Relaxed structures from a DFT study of interstitial Mo at the 90° Shockley partial in Si (Fd-3m)

They can include metastable forms and reference structures, such as a clean host or a free molecule. Learned potentials proposed many of the starting structures, and made any amorphous part.

The defect in the dipole's cell (MoSi576, charge +1, net moment 1 μB), relaxed in r2SCAN:
577
Lattice="18.8602 -18.9094 0.0129 21.0645 18.9094 -0.0214 0 0 15.3992" pbc="T T T"
Si 19.644 -16.151 0.018
Si 21.832 -15.348 0.019
Si 15.074 -12.999 0.014
Si 21.74 -12.991 0.014
Si 17.295 -12.203 0.016
Si 23.924 -12.161 0.014
Si 10.546 -9.869 0.013
Si 17.262 -9.839 0.013
Si 23.9 -9.819 0.011
Si 19.488 -9.055 0.013
Si 19.515 -6.696 0.013
Si 26.129 -6.699 0.006
Si 8.261 -5.883 0.009
Si 15.068 -5.9 0.007
Si 21.743 -5.909 0.012
Si 28.34 -5.93 0.025
Si 21.841 -3.552 0.012
Si 28.398 -3.581 0.048
Si 15.163 -3.533 0.007
Si 3.684 -2.757 0.019
Si 17.436 -2.76 0.009
Si 24.073 -2.765 0.007
Si 17.727 -0.41 0.018
Si 1.087 0.396 0.029
Si 19.963 0.395 0.005
Si 20.24 2.745 0.013
Si 26.911 2.668 0.013
Si 34.034 2.696 0.02
Si 7.34 2.791 0.002
Si 13.741 2.896 0.018
Si 22.484 3.545 0.018
Si 36.241 3.548 0.005
Si 15.95 3.606 0.009
Si 29.353 5.822 0
Si 16.014 5.941 0.011
Si 22.612 5.903 0.004
Si 31.605 6.635 -0.005
Si 18.224 6.711 0.004
Si 24.857 6.682 0.005
Si 24.892 9.05 0
Si 11.644 9.066 -0.008
Si 18.248 9.056 0.006
Si 13.849 9.827 0.025
Si 20.456 9.849 -0.001
Si 27.128 9.83 0.012
Si 20.425 12.204 -0.004
Si 27.105 12.206 0
Si 16.027 12.934 -0.009
Si 22.633 12.995 -0.006
Si 22.541 15.354 -0.008
Si 18.115 16.13 -0.009
Si 3.352 -0.398 0.08
Si 7.631 0.428 0.072
Si 13.83 12.161 0.056
Si 30.613 -2.862 0.158
Si 13.347 0.614 0.265
Si 31.15 -0.623 0.666
Si 11.134 0.617 1.257
Si 33.354 -0.613 1.665
Si 11.719 -3.425 1.806
Si 10.577 2.869 1.761
Si 16.333 -16.148 1.944
Si 18.532 -15.344 1.945
Si 18.425 -12.989 1.939
Si 25.025 -12.959 1.924
Si 13.897 -12.258 1.935
Si 20.633 -12.198 1.938
Si 13.892 -9.865 1.928
Si 20.598 -9.842 1.935
Si 27.188 -9.819 1.91
Si 16.132 -9.065 1.939
Si 29.405 -9.093 1.927
Si 9.434 -9.041 1.94
Si 22.807 -9.043 1.937
Si 29.403 -6.772 1.936
Si 16.165 -6.688 1.942
Si 22.833 -6.693 1.936
Si 9.437 -6.636 1.929
Si 18.412 -5.91 1.94
Si 25.049 -5.91 1.93
Si 11.688 -5.824 1.869
Si 25.137 -3.558 1.933
Si 4.837 -3.534 1.948
Si 18.514 -3.546 1.944
Si 33.759 -2.902 1.93
Si 20.765 -2.755 1.936
Si 14.055 -2.702 1.911
Si 21.032 -0.403 1.923
Si 27.604 -0.424 1.901
Si 23.3 0.392 1.883
Si 37.724 0.402 1.918
Si 23.609 2.74 1.92
Si 4.077 2.76 1.934
Si 16.958 2.755 1.941
Si 32.725 3.38 1.917
Si 19.182 3.547 1.94
Si 6.228 3.608 1.906
Si 12.71 3.732 1.923
Si 32.719 5.795 1.915
Si 19.294 5.902 1.931
Si 25.989 5.902 1.925
Si 12.733 6.04 1.933
Si 14.948 6.74 1.936
Si 21.519 6.699 1.929
Si 8.342 6.768 1.864
Si 28.271 9.03 1.931
Si 14.954 9.068 1.946
Si 21.555 9.059 1.927
Si 17.154 9.845 1.931
Si 23.78 9.847 1.925
Si 17.122 12.187 1.93
Si 23.757 12.212 1.922
Si 19.313 12.986 1.923
Si 25.981 13.009 1.925
Si 19.219 15.336 1.916
Si 21.403 16.142 1.916
Si 21.092 18.501 1.928
Si 31.597 -6.014 2.022
Si 27.352 -2.783 1.964
Si 7.06 -2.705 1.956
Si 14.525 -0.373 2.013
Si 4.482 0.414 2.001
Si 16.741 0.401 1.967
Si 30.365 2.626 1.997
Si 25.898 3.532 1.957
Si 28.258 6.628 1.951
Si 31.586 -3.692 2.093
Si 6.795 -0.339 2.107
Si 29.806 0.327 2.312
Si 11.233 -0.341 3.464
Si 34.263 0.335 3.676
Si 9.468 3.685 3.697
Si 26.089 -9.069 3.841
Si 12.778 -9.032 3.845
Si 12.793 -6.632 3.824
Si 10.66 -2.649 3.754
Si 24.29 -0.408 3.833
Si 36.575 -0.419 3.783
Si 1.11 0.404 3.848
Si 26.507 0.37 3.791
Si 33.984 2.7 3.819
Si 13.681 2.784 3.83
Si 22.518 3.544 3.849
Si 36.21 3.531 3.831
Si 22.626 5.907 3.848
Si 9.45 6.009 3.766
Si 31.611 6.633 3.85
Si 24.869 6.696 3.85
Si 24.91 9.069 3.846
Si 20.416 12.193 3.849
Si 27.149 12.252 3.844
Si 22.622 12.986 3.845
Si 22.524 15.342 3.84
Si 18.114 16.144 3.838
Si 19.651 -16.147 3.87
Si 21.836 -15.342 3.871
Si 15.065 -13.013 3.855
Si 21.736 -12.992 3.863
Si 17.289 -12.215 3.86
Si 23.927 -12.194 3.859
Si 10.549 -9.872 3.86
Si 17.263 -9.85 3.859
Si 23.891 -9.851 3.858
Si 19.488 -9.062 3.859
Si 19.52 -6.702 3.859
Si 26.093 -6.742 3.853
Si 28.307 -6.039 3.856
Si 15.054 -5.871 3.865
Si 21.744 -5.907 3.859
Si 8.325 -5.804 3.862
Si 28.332 -3.732 3.868
Si 21.846 -3.552 3.856
Si 34.824 -3.615 3.882
Si 15.126 -3.494 3.872
Si 8.312 -3.388 3.854
Si 3.659 -2.767 3.864
Si 24.072 -2.762 3.854
Si 17.419 -2.744 3.87
Si 3.341 -0.406 3.871
Si 17.718 -0.395 3.927
Si 13.429 0.426 3.905
Si 19.987 0.396 3.881
Si 20.267 2.747 3.856
Si 26.994 2.694 3.883
Si 7.295 2.893 3.857
Si 15.896 3.555 3.861
Si 29.36 5.82 3.907
Si 15.991 5.907 3.861
Si 18.207 6.688 3.855
Si 11.641 6.776 3.854
Si 18.238 9.037 3.852
Si 11.638 9.097 3.861
Si 13.857 9.816 3.879
Si 20.445 9.838 3.852
Si 27.153 9.859 3.85
Si 13.844 12.138 3.911
Si 16.023 12.953 3.863
Si 30.468 -2.873 4.023
Si 29.328 3.422 3.96
Si 7.705 0.604 4.123
Si 29.91 -0.623 4.524
Si 9.907 0.608 5.125
Si 27.699 -0.615 5.53
Si 10.443 2.853 5.63
Si 11.71 -3.434 5.739
Si 33.424 -0.433 5.708
Si 37.701 0.394 5.703
Si 8.357 6.75 5.716
Si 21.107 18.509 5.742
Si 16.299 -16.157 5.783
Si 18.508 -15.357 5.79
Si 18.414 -12.999 5.789
Si 25.024 -12.944 5.798
Si 13.944 -12.206 5.781
Si 20.623 -12.209 5.789
Si 20.588 -9.853 5.787
Si 13.917 -9.831 5.769
Si 27.194 -9.827 5.762
Si 22.795 -9.061 5.782
Si 29.398 -9.061 5.797
Si 9.432 -9.047 5.786
Si 16.152 -9.048 5.781
Si 16.181 -6.681 5.779
Si 22.816 -6.715 5.785
Si 29.397 -6.738 5.806
Si 9.436 -6.646 5.784
Si 31.603 -6.001 5.843
Si 18.426 -5.907 5.783
Si 25.027 -5.944 5.779
Si 11.683 -5.832 5.763
Si 4.822 -3.552 5.779
Si 25.089 -3.609 5.782
Si 18.531 -3.548 5.782
Si 27.298 -2.896 5.772
Si 20.781 -2.753 5.783
Si 33.708 -2.795 5.782
Si 7.03 -2.708 5.77
Si 14.018 -2.695 5.82
Si 21.062 -0.404 5.796
Si 4.323 0.408 5.822
Si 23.301 0.402 5.78
Si 16.951 2.749 5.786
Si 4.082 2.772 5.783
Si 23.597 2.751 5.78
Si 19.185 3.539 5.778
Si 25.868 3.535 5.77
Si 32.864 3.508 5.779
Si 6.237 3.631 5.802
Si 12.655 3.587 5.756
Si 12.701 5.932 5.764
Si 19.294 5.898 5.779
Si 25.975 5.9 5.777
Si 32.788 5.881 5.77
Si 14.914 6.696 5.786
Si 21.521 6.689 5.775
Si 28.232 6.666 5.802
Si 14.937 9.035 5.8
Si 21.556 9.05 5.774
Si 28.261 9.051 5.783
Si 17.145 9.815 5.777
Si 23.778 9.842 5.77
Si 17.124 12.156 5.773
Si 23.752 12.205 5.767
Si 19.308 12.987 5.771
Si 25.975 12.993 5.768
Si 19.221 15.344 5.765
Si 21.408 16.146 5.766
Si 31.582 -3.679 5.896
Si 6.53 -0.374 5.884
Si 16.588 0.407 5.851
Si 30.643 2.679 5.877
Si 14.264 -0.334 5.95
Si 31.24 0.372 6.157
Si 9.815 -0.373 7.31
Si 26.779 0.329 7.547
Si 10.41 -2.681 7.596
Si 24.456 -0.413 7.646
Si 34.522 0.371 7.599
Si 27.044 2.688 7.631
Si 9.464 3.678 7.589
Si 9.441 6.001 7.643
Si 19.642 -16.15 7.716
Si 21.83 -15.348 7.718
Si 15.074 -12.996 7.712
Si 21.739 -12.991 7.714
Si 17.295 -12.202 7.715
Si 23.924 -12.161 7.713
Si 10.552 -9.863 7.713
Si 17.263 -9.837 7.712
Si 23.899 -9.819 7.71
Si 12.788 -9.052 7.696
Si 19.489 -9.053 7.712
Si 26.106 -9.037 7.688
Si 12.816 -6.666 7.674
Si 19.519 -6.692 7.713
Si 26.128 -6.697 7.703
Si 8.262 -5.883 7.708
Si 15.071 -5.896 7.706
Si 21.747 -5.903 7.711
Si 28.338 -5.925 7.727
Si 28.384 -3.577 7.735
Si 34.814 -3.635 7.681
Si 8.187 -3.509 7.698
Si 15.168 -3.53 7.706
Si 21.852 -3.544 7.712
Si 3.684 -2.757 7.718
Si 17.442 -2.757 7.708
Si 24.087 -2.754 7.704
Si 17.74 -0.408 7.718
Si 36.731 -0.412 7.661
Si 1.088 0.397 7.728
Si 19.981 0.395 7.702
Si 20.252 2.745 7.708
Si 34.018 2.704 7.709
Si 7.34 2.791 7.702
Si 13.741 2.896 7.717
Si 29.345 3.439 7.742
Si 22.5 3.545 7.701
Si 36.228 3.549 7.702
Si 15.95 3.606 7.707
Si 29.368 5.834 7.713
Si 16.014 5.941 7.711
Si 22.616 5.904 7.705
Si 31.615 6.645 7.694
Si 11.645 6.743 7.685
Si 18.225 6.71 7.704
Si 24.857 6.693 7.697
Si 11.643 9.066 7.693
Si 18.249 9.056 7.705
Si 24.893 9.057 7.698
Si 13.849 9.825 7.725
Si 20.456 9.849 7.698
Si 27.131 9.829 7.71
Si 20.425 12.204 7.695
Si 27.106 12.205 7.699
Si 16.024 12.939 7.687
Si 22.633 12.996 7.695
Si 22.541 15.354 7.692
Si 18.11 16.133 7.687
Si 3.353 -0.398 7.78
Si 7.631 0.428 7.772
Si 13.83 12.158 7.755
Si 30.6 -2.851 7.853
Si 13.346 0.614 7.964
Si 31.143 -0.606 8.339
Si 11.134 0.618 8.956
Si 33.344 -0.609 9.356
Si 11.72 -3.424 9.506
Si 10.577 2.869 9.461
Si 25.884 3.541 9.517
Si 16.329 -16.148 9.637
Si 18.53 -15.345 9.643
Si 18.425 -12.989 9.637
Si 25.025 -12.958 9.624
Si 13.901 -12.254 9.635
Si 20.632 -12.197 9.637
Si 13.895 -9.862 9.628
Si 20.599 -9.842 9.634
Si 27.187 -9.816 9.609
Si 16.135 -9.063 9.639
Si 29.404 -9.091 9.628
Si 9.435 -9.038 9.64
Si 22.807 -9.041 9.636
Si 29.401 -6.769 9.635
Si 16.167 -6.686 9.642
Si 22.835 -6.691 9.635
Si 9.437 -6.635 9.629
Si 18.414 -5.909 9.639
Si 25.052 -5.907 9.628
Si 11.689 -5.823 9.568
Si 25.141 -3.554 9.632
Si 4.837 -3.534 9.647
Si 18.517 -3.545 9.643
Si 33.756 -2.898 9.624
Si 20.77 -2.756 9.635
Si 14.056 -2.701 9.609
Si 21.051 -0.405 9.622
Si 27.632 -0.408 9.6
Si 23.332 0.383 9.576
Si 37.719 0.402 9.609
Si 23.604 2.737 9.617
Si 4.077 2.761 9.633
Si 16.96 2.755 9.637
Si 32.734 3.389 9.626
Si 19.185 3.547 9.632
Si 6.227 3.609 9.605
Si 12.71 3.732 9.623
Si 32.725 5.803 9.617
Si 19.295 5.901 9.63
Si 25.993 5.909 9.613
Si 12.734 6.04 9.632
Si 14.949 6.74 9.636
Si 21.519 6.698 9.628
Si 8.342 6.77 9.564
Si 28.272 9.033 9.635
Si 14.954 9.067 9.646
Si 21.555 9.058 9.626
Si 17.154 9.846 9.628
Si 23.78 9.846 9.625
Si 17.121 12.187 9.624
Si 23.758 12.211 9.623
Si 19.312 12.987 9.621
Si 25.981 13.009 9.624
Si 19.217 15.337 9.611
Si 21.402 16.143 9.614
Si 21.089 18.501 9.623
Si 31.596 -6.013 9.718
Si 27.356 -2.769 9.662
Si 7.06 -2.706 9.656
Si 14.526 -0.373 9.71
Si 4.482 0.414 9.7
Si 16.742 0.401 9.662
Si 30.378 2.654 9.746
Si 28.264 6.634 9.655
Si 31.583 -3.688 9.78
Si 6.795 -0.339 9.807
Si 29.831 0.352 10.004
Si 11.233 -0.341 11.163
Si 34.267 0.327 11.37
Si 9.468 3.685 11.396
Si 26.092 -9.065 11.542
Si 12.78 -9.029 11.545
Si 12.794 -6.63 11.524
Si 10.66 -2.649 11.454
Si 36.579 -0.42 11.478
Si 1.108 0.404 11.545
Si 26.469 0.365 11.479
Si 26.773 2.725 11.503
Si 33.995 2.691 11.513
Si 13.682 2.784 11.529
Si 22.508 3.542 11.542
Si 36.219 3.53 11.533
Si 22.624 5.904 11.549
Si 9.45 6.01 11.466
Si 31.617 6.644 11.548
Si 24.871 6.683 11.546
Si 24.911 9.062 11.546
Si 27.15 9.861 11.55
Si 20.416 12.194 11.547
Si 27.148 12.254 11.544
Si 22.622 12.986 11.545
Si 22.523 15.342 11.539
Si 18.117 16.143 11.535
Si 19.651 -16.146 11.567
Si 21.836 -15.341 11.57
Si 15.065 -13.015 11.555
Si 21.736 -12.991 11.562
Si 17.29 -12.216 11.561
Si 23.928 -12.192 11.559
Si 10.553 -9.864 11.561
Si 17.262 -9.852 11.559
Si 23.892 -9.848 11.557
Si 19.487 -9.065 11.559
Si 19.517 -6.706 11.559
Si 26.096 -6.736 11.553
Si 28.31 -6.029 11.558
Si 15.054 -5.871 11.564
Si 21.742 -5.914 11.559
Si 8.324 -5.803 11.562
Si 28.341 -3.716 11.56
Si 21.838 -3.562 11.559
Si 34.828 -3.619 11.572
Si 15.125 -3.494 11.57
Si 8.312 -3.388 11.554
Si 3.659 -2.767 11.563
Si 24.065 -2.782 11.557
Si 17.417 -2.745 11.568
Si 3.339 -0.406 11.57
Si 17.714 -0.396 11.622
Si 24.268 -0.436 11.557
Si 13.429 0.426 11.602
Si 19.983 0.394 11.571
Si 20.258 2.745 11.553
Si 7.295 2.893 11.557
Si 15.898 3.555 11.558
Si 29.37 5.829 11.616
Si 15.991 5.906 11.56
Si 18.206 6.688 11.553
Si 11.642 6.776 11.553
Si 18.238 9.038 11.55
Si 11.638 9.097 11.56
Si 13.857 9.817 11.578
Si 20.445 9.838 11.551
Si 13.844 12.139 11.608
Si 16.025 12.95 11.559
Si 30.478 -2.867 11.714
Si 29.393 3.446 11.738
Si 7.705 0.604 11.823
Si 29.959 -0.582 12.199
Si 9.908 0.608 12.825
Si 27.731 -0.598 13.238
Mo 28.025 1.909 13.345
Si 10.445 2.853 13.329
Si 11.709 -3.435 13.439
Si 33.472 -0.458 13.415
Si 37.703 0.392 13.403
Si 8.357 6.751 13.415
Si 21.109 18.509 13.441
Si 16.305 -16.159 13.484
Si 18.513 -15.357 13.491
Si 18.415 -12.998 13.489
Si 25.024 -12.943 13.497
Si 13.941 -12.216 13.482
Si 20.625 -12.207 13.489
Si 20.59 -9.851 13.487
Si 13.912 -9.837 13.469
Si 27.196 -9.825 13.462
Si 16.149 -9.054 13.482
Si 22.8 -9.057 13.482
Si 29.4 -9.06 13.495
Si 9.43 -9.047 13.486
Si 16.176 -6.686 13.479
Si 22.822 -6.709 13.485
Si 29.4 -6.736 13.503
Si 9.434 -6.646 13.484
Si 31.606 -5.998 13.54
Si 18.42 -5.913 13.483
Si 25.037 -5.937 13.481
Si 11.681 -5.833 13.463
Si 4.821 -3.551 13.479
Si 18.52 -3.555 13.482
Si 25.101 -3.597 13.488
Si 27.323 -2.891 13.48
Si 20.767 -2.764 13.483
Si 33.727 -2.815 13.483
Si 7.03 -2.708 13.47
Si 14.016 -2.696 13.519
Si 21.027 -0.415 13.494
Si 4.321 0.408 13.521
Si 16.584 0.407 13.547
Si 23.254 0.387 13.48
Si 16.949 2.749 13.486
Si 23.536 2.728 13.489
Si 4.081 2.773 13.482
Si 19.182 3.54 13.478
Si 25.775 3.535 13.483
Si 32.905 3.5 13.483
Si 6.238 3.631 13.501
Si 12.657 3.586 13.455
Si 12.702 5.931 13.463
Si 19.292 5.898 13.477
Si 25.978 5.899 13.481
Si 32.777 5.875 13.47
Si 14.915 6.696 13.485
Si 21.519 6.69 13.474
Si 28.229 6.671 13.498
Si 14.937 9.036 13.499
Si 21.555 9.05 13.473
Si 28.256 9.055 13.482
Si 17.145 9.815 13.476
Si 23.779 9.836 13.47
Si 17.125 12.156 13.471
Si 23.752 12.201 13.467
Si 19.309 12.986 13.47
Si 25.974 12.994 13.468
Si 19.221 15.343 13.464
Si 21.409 16.146 13.465
Si 31.59 -3.673 13.591
Si 6.529 -0.374 13.583
Si 14.262 -0.334 13.648
Si 30.686 2.622 13.607
Si 31.299 0.326 13.877
Si 9.815 -0.372 15.01
Si 10.409 -2.681 15.296
Si 24.39 -0.423 15.347
Si 26.678 0.307 15.29
Si 34.541 0.363 15.31
Si 9.464 3.677 15.288
Si 9.442 6 15.342
Si 12.783 -9.057 15.395
Si 26.107 -9.039 15.388
Si 12.812 -6.67 15.374
Si 34.822 -3.643 15.389
Si 8.186 -3.509 15.398
Si 36.746 -0.415 15.368
Si 29.329 3.422 15.388
Si 11.645 6.743 15.384
